Relaxed structures: SnSe on WSi2N4

In the stack, the two sheets are strained by up to about 3% to share a cell.

The stack (N60Se12Si30Sn12W15), relaxed in r2SCAN+rVV10:
129
Lattice="8.8299 0 0 -4.415 12.5292 0 0 0 27.2491" pbc="T T F"
N 0.001 1.66 7.016
N 2.944 1.66 7.016
N 5.887 1.66 7.016
N 1.471 4.166 7.017
N 4.415 4.165 7.017
N 7.358 4.166 7.017
N 0 6.672 7.018
N 2.943 6.671 7.017
N 5.886 6.671 7.017
N -1.472 9.177 7.018
N 1.471 9.177 7.018
N 4.415 9.177 7.017
N -2.942 11.683 7.016
N 0 11.683 7.017
N 2.944 11.683 7.017
Si 1.473 0.833 7.499
Si 4.416 0.833 7.499
Si 7.359 0.833 7.499
Si 0 3.339 7.5
Si 2.943 3.339 7.499
Si 5.886 3.339 7.5
Si -1.472 5.844 7.5
Si 1.471 5.844 7.5
Si 4.415 5.844 7.499
Si -0.001 8.351 7.501
Si 2.943 8.35 7.499
Si 5.886 8.35 7.5
Si -1.471 10.856 7.5
Si 1.472 10.856 7.5
Si 4.416 10.857 7.499
N 1.471 0.844 9.235
N 4.414 0.843 9.235
N 7.357 0.844 9.235
N 2.942 3.349 9.235
N 5.886 3.349 9.236
N -0.001 3.35 9.236
N -1.471 5.855 9.237
N 1.471 5.855 9.237
N 4.415 5.855 9.235
N -2.942 8.361 9.236
N 0 8.36 9.237
N 2.943 8.361 9.235
N -1.471 10.867 9.236
N 1.471 10.867 9.236
N 4.415 10.868 9.234
W -0.001 0.013 10.484
W 2.943 0.012 10.485
W 5.886 0.012 10.485
W 1.47 2.518 10.485
W 4.414 2.517 10.485
W 7.358 2.518 10.485
W 0 5.024 10.487
W 2.943 5.024 10.485
W 5.887 5.024 10.485
W -1.471 7.529 10.487
W 1.472 7.529 10.486
W 4.415 7.529 10.484
W -2.943 10.036 10.484
W 0 10.035 10.487
W 2.944 10.036 10.484
N 1.47 0.843 11.733
N 4.415 0.841 11.733
N 7.358 0.844 11.735
N 0 3.35 11.737
N 2.942 3.349 11.733
N 5.887 3.348 11.733
N -1.472 5.855 11.739
N 1.472 5.854 11.736
N 4.415 5.855 11.732
N -2.944 8.361 11.733
N 0 8.36 11.738
N 2.944 8.362 11.733
N -1.473 10.866 11.736
N 1.473 10.866 11.734
N 4.415 10.868 11.732
Si 1.472 0.833 13.467
Si 4.414 0.83 13.468
Si 7.359 0.834 13.472
Si -0.001 3.339 13.474
Si 2.944 3.335 13.469
Si 5.888 3.336 13.467
Si -1.473 5.844 13.478
Si 1.473 5.845 13.473
Si 4.414 5.845 13.466
Si -0.001 8.348 13.476
Si 5.886 8.35 13.468
Si 2.944 8.35 13.468
Si -1.473 10.853 13.475
Si 1.474 10.855 13.471
Si 4.414 10.859 13.468
N 2.944 1.656 13.946
N 4.415 4.164 13.942
N 2.945 6.672 13.947
N 4.415 9.18 13.945
N 0.001 11.678 13.95
N 0.001 1.661 13.953
N 5.885 1.658 13.95
N 1.475 4.165 13.954
N 7.356 4.164 13.956
N 0.001 6.669 13.959
N 5.883 6.672 13.952
N -1.474 9.174 13.954
N 1.473 9.176 13.953
N -2.944 11.684 13.951
N 2.943 11.685 13.951
Sn 0.461 0.166 17.339
Sn 4.877 0.178 17.343
Sn 0.453 4.346 17.339
Sn 0.46 8.523 17.334
Sn 4.882 8.515 17.349
Sn 4.879 4.349 17.359
Se 2.363 2.265 17.556
Se 6.788 2.259 17.559
Se -2.039 6.433 17.563
Se 2.359 6.432 17.559
Se -2.048 10.613 17.554
Se 2.361 10.608 17.553
Se 0.153 0.168 20.02
Se 4.567 0.171 20.022
Se 0.155 4.347 20.026
Se 4.569 4.348 20.038
Se 0.154 8.525 20.016
Se 4.568 8.523 20.026
Sn 2.673 2.263 20.244
Sn 7.092 2.262 20.244
Sn -1.736 6.433 20.247
Sn 2.672 6.432 20.247
Sn -1.738 10.61 20.243
Sn 2.675 10.609 20.242
